Relaxed structures from a DFT study of an O vacancy in amorphous Ga-Zn oxide (Ga:Zn = 1:1)

They can include metastable forms and reference structures, such as a clean host or a free molecule. Learned potentials proposed many of the starting structures, and made any amorphous part.

A periodic cell (Ga36O89Zn36), relaxed in HSE06:
161
Lattice="12.613 0 0 0 12.613 0 0 0 12.613" pbc="T T T"
O 4.526 8.748 0.043
O 11.961 10.637 0.021
O 10.381 0.825 0.095
O 2.559 10.48 0.218
Zn 6.154 6.944 0.393
O 12.592 7.469 0.56
O 8.713 10.989 0.605
O 6.496 1.179 0.792
Zn 6.773 3.111 0.851
O 6.994 8.651 1.029
O 0.856 3.17 1.091
Zn 9.092 5.273 1.132
O 3.913 0.147 1.215
Zn 0.027 1.39 1.307
Zn 3.964 2.139 1.312
O 11.146 5.052 1.277
Zn 8.954 8.674 1.334
O 8.507 3.511 1.411
Zn 9.4 1.851 1.471
Ga 3.426 9.307 1.487
Ga 4.388 5.289 1.724
O 0.796 12.288 1.651
Ga 12.028 11.04 1.793
Ga 5.639 12.568 1.936
O 5.213 3.605 1.957
O 5.774 6.397 2.256
Ga 0.456 7.911 2.266
O 11.214 2.094 2.422
O 8.78 6.752 2.404
Ga 8.791 11.489 2.384
O 2.783 5.169 2.459
O 2.276 8.199 2.455
Zn 2.492 12.362 2.524
Ga 1.85 3.654 2.557
Ga 11.492 3.873 2.633
O 6.848 11.477 2.735
O 12.381 9.55 2.83
Zn 6.564 9.559 2.843
O 10.682 11.739 2.754
O 8.73 0.712 2.925
O 2.754 2.067 2.884
O 4.589 9.721 2.861
O 8.827 9.671 3.019
Ga 7.167 6.78 3.402
Zn 10.405 6.439 3.547
O 12.344 6.742 3.522
O 5.26 0.958 3.561
O 0.426 3.999 3.683
Zn 10.605 0.768 3.752
Zn 5.911 3.797 3.766
O 10.275 4.451 3.934
Zn 7.176 0.876 4.061
O 2.809 11.377 4.121
Ga 3.836 1.809 4.428
Zn 2.436 7.801 4.378
O 6.974 8.341 4.396
O 6.947 5.362 4.551
Ga 12.258 10.08 4.638
Ga 4.165 10.275 4.593
Zn 8.524 4.124 4.689
Ga 0.54 5.55 4.722
O 7.257 2.715 4.786
Ga 8.936 9.014 4.75
O 9.56 7.281 5.049
O 4.472 3.462 5.068
O 12.596 11.84 5.075
O 2.187 6.086 5.193
O 10.569 9.908 5.259
O 0.847 8.896 5.368
O 10.436 1.684 5.5
O 2.642 1.227 5.598
Zn 1.825 12.154 5.624
Zn 10.898 3.577 5.721
O 3.526 8.829 5.684
O 5.545 10.695 5.715
O 7.688 0.01 5.757
Zn 3.303 4.762 6.05
O 12.213 4.896 6.163
Zn 6.023 2.755 6.348
Zn 6.409 5.756 6.403
Zn 6.544 9.031 6.386
O 8.347 9.723 6.419
Zn 11.826 0.322 6.457
Ga 9.031 0.951 6.521
O 9.293 4.602 6.533
Ga 9.31 6.47 6.659
Ga 1.957 9.342 6.716
Ga 6.148 12.142 6.658
O 5.26 1.136 6.911
Ga 9.942 10.472 6.899
O 4.568 5.871 7.222
O 7.647 7.009 7.176
O 2.068 11.042 7.307
O 10.122 12.249 7.294
Zn 2.285 1.816 7.381
O 2.471 3.736 7.449
O 0.417 1.275 7.471
O 6.539 4.152 7.539
Zn 4.057 7.705 7.564
O 10.786 6.796 7.776
Ga 11.936 5.344 7.912
O 8.538 1.851 8.005
Zn 8.403 3.781 8.125
O 5.641 8.675 8.12
O 2.252 8.258 8.162
O 11.044 9.859 8.216
O 5.997 11.93 8.509
O 11.257 3.858 8.731
Ga 5.097 4.753 8.727
O 3.088 0.636 8.79
Ga 4.906 0.917 8.781
O 0.841 5.843 8.825
Zn 12.365 2.168 8.945
Zn 7.091 7.529 9.008
Ga 10.744 8.226 8.957
Ga 2.012 4.374 9.06
Ga 2.362 11.597 9.066
O 4.831 2.892 9.186
Zn 5.538 10.246 9.321
Zn 9.203 0.72 9.38
Ga 1.187 7.538 9.492
Zn 11.631 11.336 9.576
O 6.249 5.86 9.748
O 9.057 7.883 9.676
O 11.115 0.776 9.806
O 3.49 5.091 9.905
O 1.18 3.077 10.039
O 8.767 4.296 9.992
O 12.193 8.204 10.113
O 0.888 11.369 10.133
O 3.713 10.73 10.165
Ga 10.558 3.964 10.494
O 9.974 10.934 10.535
O 6.808 9.377 10.659
O 5.094 0.846 10.806
Ga 7.249 4.835 10.893
O 2.347 7.564 10.911
Zn 8.768 9.48 10.863
O 8.209 0.335 10.987
Ga 4.703 2.709 10.991
O 11.026 5.622 11.223
Zn 9.451 6.775 11.302
Zn 3.11 9.25 11.301
Ga 11.298 1.774 11.398
Ga 2.98 5.927 11.507
O 6.249 3.492 11.624
Ga 6.604 0.331 11.768
O 0.441 1.311 11.944
Ga 1.465 3.028 11.893
O 1.356 5.07 11.962
Zn 11.729 8.841 11.999
Zn 3.92 11.806 12.013
Ga 9.553 11.969 11.974
Zn 0.888 11.726 12.075
O 3.323 2.796 12.184
O 7.844 5.984 12.232
O 9.823 8.406 12.283
Ga 6.164 9.642 12.355
O 5.801 11.41 12.5
Ga 12.318 5.73 12.581
O 4.433 5.889 12.596

A periodic cell (Ga36O89Zn36), relaxed in r2SCAN:
161
Lattice="12.613 0 0 0 12.613 0 0 0 12.613" pbc="T T T"
O 4.619 8.636 0.029
O 10.34 0.833 0.101
Zn 6.127 6.977 0.356
O 12.59 7.508 0.549
O 2.727 10.413 0.509
O 8.706 10.992 0.591
O 6.582 1.17 0.793
Zn 6.771 3.112 0.863
O 7.044 8.656 1.043
O 0.855 3.241 1.099
Zn 9.072 5.287 1.128
O 3.928 0.18 1.171
Zn 3.871 2.148 1.325
O 11.126 5.079 1.266
Zn 8.995 8.678 1.333
Zn 0.137 1.446 1.399
Zn 9.385 1.851 1.492
O 8.5 3.523 1.458
O 0.806 12.287 1.52
Ga 3.58 9.098 1.562
Ga 4.402 5.286 1.719
Ga 12.025 11.057 1.719
Ga 5.651 0 1.928
O 5.201 3.594 1.952
O 5.772 6.424 2.228
Zn 2.539 11.791 2.187
Ga 0.482 7.914 2.262
O 11.231 2.098 2.42
O 8.786 6.768 2.402
Ga 8.797 11.507 2.372
O 2.788 5.278 2.462
O 2.307 8.114 2.497
Ga 1.851 3.766 2.569
Ga 11.48 3.889 2.622
O 6.841 11.493 2.738
O 10.7 11.746 2.717
O 12.428 9.584 2.777
O 2.735 2.197 2.898
Zn 6.643 9.562 2.863
O 8.746 0.713 2.963
O 4.692 9.518 2.957
O 8.833 9.684 3.016
Ga 7.159 6.779 3.39
O 5.267 0.99 3.54
Zn 10.402 6.45 3.535
O 12.334 6.776 3.528
O 0.406 4.043 3.686
Zn 10.641 0.756 3.752
Zn 5.911 3.753 3.758
O 10.266 4.463 3.931
O 2.841 11.258 4.008
Zn 7.17 0.848 4.083
Ga 3.804 1.811 4.381
Zn 2.444 7.767 4.405
O 7.022 8.324 4.43
O 6.934 5.347 4.531
Ga 12.259 10.095 4.592
Ga 4.199 10.203 4.617
Zn 8.518 4.111 4.663
Ga 0.506 5.578 4.748
O 7.264 2.695 4.803
Ga 8.944 9.009 4.757
O 12.607 11.865 5.018
O 4.474 3.447 5.078
O 9.606 7.292 5.065
O 2.159 6.081 5.247
O 10.565 9.958 5.221
O 0.837 8.909 5.349
O 10.456 1.682 5.492
Zn 1.86 12.112 5.479
O 2.706 1.151 5.61
Zn 10.88 3.576 5.722
O 3.518 8.791 5.727
O 5.566 10.66 5.742
O 7.705 12.585 5.771
Zn 3.302 4.742 6.037
O 12.186 4.894 6.178
Zn 11.869 0.324 6.438
Zn 6.01 2.751 6.353
Zn 6.391 5.752 6.378
Zn 6.572 8.981 6.422
O 8.365 9.71 6.444
Ga 9.043 0.955 6.51
O 9.272 4.602 6.524
Ga 9.293 6.47 6.66
Ga 1.93 9.35 6.721
Ga 6.16 12.115 6.69
O 5.293 1.125 6.944
Ga 9.954 10.487 6.884
O 4.554 5.873 7.204
O 7.618 7.019 7.168
O 2.07 11.066 7.273
O 10.156 12.262 7.312
Zn 2.293 1.783 7.365
O 2.466 3.709 7.43
O 0.417 1.288 7.484
O 6.526 4.16 7.535
Zn 4.043 7.708 7.545
O 10.769 6.793 7.785
Ga 11.922 5.347 7.929
O 8.539 1.861 7.993
Zn 8.386 3.789 8.114
O 5.622 8.671 8.146
O 2.247 8.287 8.184
O 11.075 9.851 8.182
O 5.972 11.9 8.546
O 11.238 3.855 8.74
Ga 5.082 4.763 8.72
O 3.084 0.641 8.808
Ga 4.907 0.92 8.801
O 0.838 5.857 8.823
Zn 12.357 2.171 8.963
Ga 2.005 4.376 9.033
Zn 7.077 7.535 9.024
Ga 10.739 8.23 8.953
Ga 2.346 11.603 9.048
O 4.814 2.905 9.196
Zn 9.208 0.719 9.356
Zn 5.506 10.226 9.354
Ga 1.191 7.554 9.508
Zn 11.585 11.354 9.486
O 9.045 7.889 9.666
O 11.107 0.808 9.841
O 6.222 5.877 9.754
O 3.47 5.126 9.878
O 1.171 3.092 10.033
O 8.741 4.333 9.973
O 12.189 8.217 10.114
O 0.834 11.418 10.078
O 3.655 10.743 10.247
Ga 10.521 4 10.491
O 9.949 10.952 10.478
O 6.813 9.355 10.649
O 5.087 0.857 10.821
Zn 8.767 9.493 10.836
Ga 7.224 4.849 10.896
O 8.207 0.337 10.952
Ga 4.69 2.723 11.006
O 2.336 7.602 10.951
O 11.017 5.661 11.199
Zn 9.429 6.793 11.306
Ga 11.205 1.851 11.429
Zn 3.111 9.265 11.421
Ga 2.981 5.945 11.497
O 6.252 3.487 11.635
Ga 6.615 0.335 11.759
Ga 1.444 3.102 11.889
O 1.336 5.109 11.941
Zn 0.603 12.021 11.907
Ga 9.548 11.969 11.948
O 0.366 1.405 11.961
Zn 11.739 8.873 11.968
Zn 3.929 11.817 12.011
O 3.295 2.82 12.184
O 7.831 6 12.235
O 9.834 8.432 12.266
Ga 6.224 9.646 12.366
O 11.905 10.699 12.546
O 5.812 11.403 12.483
O 4.439 5.842 12.571
Ga 12.296 5.769 12.57

A periodic cell (Ga36O89Zn36), relaxed in HSE06:
161
Lattice="12.613 0 0 0 12.613 0 0 0 12.613" pbc="T T T"
O 4.62 8.639 0.037
O 10.325 0.841 0.086
Zn 6.131 6.972 0.36
O 2.739 10.403 0.528
O 12.593 7.498 0.559
O 8.696 11.001 0.586
O 6.554 1.172 0.787
Zn 6.761 3.112 0.853
O 7.037 8.658 1.039
O 0.867 3.233 1.095
Zn 9.072 5.279 1.131
O 3.934 0.174 1.187
Zn 3.871 2.146 1.321
O 11.132 5.072 1.27
Zn 8.983 8.668 1.334
Zn 0.143 1.446 1.402
O 8.493 3.518 1.431
Zn 9.382 1.853 1.488
Ga 3.586 9.088 1.574
O 0.8 12.291 1.554
Ga 4.403 5.286 1.712
Ga 12.033 11.055 1.734
Ga 5.65 0.016 1.947
O 5.202 3.601 1.952
O 5.777 6.415 2.228
Zn 2.536 11.79 2.194
Ga 0.486 7.914 2.266
O 11.229 2.102 2.411
O 2.79 5.274 2.443
O 8.785 6.76 2.404
Ga 8.793 11.503 2.364
O 2.307 8.113 2.502
Ga 1.852 3.771 2.562
Ga 11.479 3.887 2.624
O 6.835 11.493 2.727
O 10.693 11.745 2.709
O 12.438 9.581 2.787
O 8.736 0.706 2.948
O 2.745 2.214 2.898
Zn 6.643 9.566 2.861
O 4.693 9.499 2.969
O 8.835 9.687 3.013
Ga 7.159 6.779 3.388
Zn 10.403 6.44 3.542
O 12.336 6.774 3.528
O 5.271 0.998 3.55
Zn 10.623 0.763 3.733
O 0.406 4.046 3.675
Zn 5.901 3.764 3.764
O 10.264 4.453 3.929
O 2.86 11.249 4.012
Zn 7.18 0.86 4.094
Ga 3.803 1.819 4.38
Zn 2.449 7.763 4.414
O 7.03 8.323 4.419
O 6.93 5.356 4.533
Ga 12.275 10.079 4.601
Ga 4.208 10.194 4.622
Zn 8.51 4.124 4.678
Ga 0.508 5.575 4.74
Ga 8.948 9.004 4.745
O 7.257 2.707 4.796
O 0.015 11.84 5.027
O 4.469 3.448 5.08
O 9.602 7.288 5.062
O 2.163 6.064 5.226
O 10.582 9.927 5.218
O 0.85 8.9 5.364
O 10.45 1.677 5.482
Zn 1.88 12.099 5.48
O 2.71 1.147 5.601
Zn 10.883 3.576 5.718
O 3.525 8.79 5.733
O 5.564 10.671 5.746
O 7.698 12.603 5.788
Zn 3.3 4.744 6.053
O 12.188 4.899 6.17
Zn 6.006 2.751 6.348
Zn 11.881 0.331 6.412
Zn 6.399 5.751 6.389
Zn 6.583 9.005 6.422
O 8.377 9.717 6.42
Ga 9.062 0.936 6.518
O 9.278 4.607 6.523
Ga 9.302 6.473 6.657
Ga 1.944 9.343 6.729
Ga 6.152 12.124 6.696
Ga 9.968 10.475 6.866
O 5.294 1.13 6.956
O 4.56 5.871 7.215
O 7.633 7.016 7.168
O 2.08 11.052 7.283
O 10.182 12.245 7.28
Zn 2.28 1.786 7.352
O 2.46 3.713 7.441
O 0.399 1.325 7.46
O 6.527 4.156 7.537
Zn 4.052 7.707 7.557
O 10.775 6.795 7.78
Ga 11.931 5.353 7.918
O 8.559 1.863 7.982
Zn 8.386 3.79 8.111
O 5.633 8.673 8.142
O 2.249 8.274 8.183
O 11.055 9.845 8.186
O 5.956 11.902 8.543
O 11.244 3.876 8.741
Ga 5.085 4.762 8.722
O 3.076 0.636 8.799
Ga 4.893 0.92 8.802
O 0.84 5.855 8.821
Zn 12.349 2.18 8.958
Ga 2.005 4.374 9.042
Zn 7.081 7.53 9.018
Ga 10.745 8.225 8.952
Ga 2.341 11.603 9.053
O 4.806 2.914 9.194
Zn 9.185 0.777 9.392
Zn 5.511 10.227 9.358
Ga 1.194 7.546 9.507
Zn 11.56 11.368 9.467
O 6.23 5.869 9.749
O 9.055 7.892 9.667
O 11.091 0.828 9.84
O 3.466 5.126 9.884
O 1.164 3.097 10.042
O 8.742 4.32 9.975
O 12.194 8.213 10.107
O 0.815 11.437 10.058
O 3.638 10.737 10.254
Ga 10.527 4.014 10.486
O 9.95 10.962 10.497
O 6.817 9.359 10.655
O 5.088 0.871 10.807
Zn 8.775 9.493 10.838
Ga 7.23 4.846 10.893
O 2.334 7.595 10.949
O 8.183 0.342 10.96
Ga 4.69 2.727 11
O 11.012 5.662 11.216
Zn 9.43 6.801 11.307
Ga 11.206 1.858 11.432
Zn 3.111 9.254 11.432
Ga 2.975 5.942 11.498
O 6.245 3.496 11.627
Ga 6.591 0.336 11.759
Ga 1.448 3.099 11.89
O 1.334 5.107 11.948
Zn 0.56 12.026 11.885
Ga 9.522 11.984 11.947
O 0.359 1.402 11.964
Zn 11.742 8.863 11.975
Zn 3.922 11.788 12.039
O 3.296 2.814 12.177
O 7.835 5.997 12.227
O 9.836 8.433 12.271
Ga 6.222 9.646 12.364
O 5.807 11.398 12.462
Ga 12.297 5.765 12.578
O 4.43 5.851 12.572
O 11.937 10.68 12.569
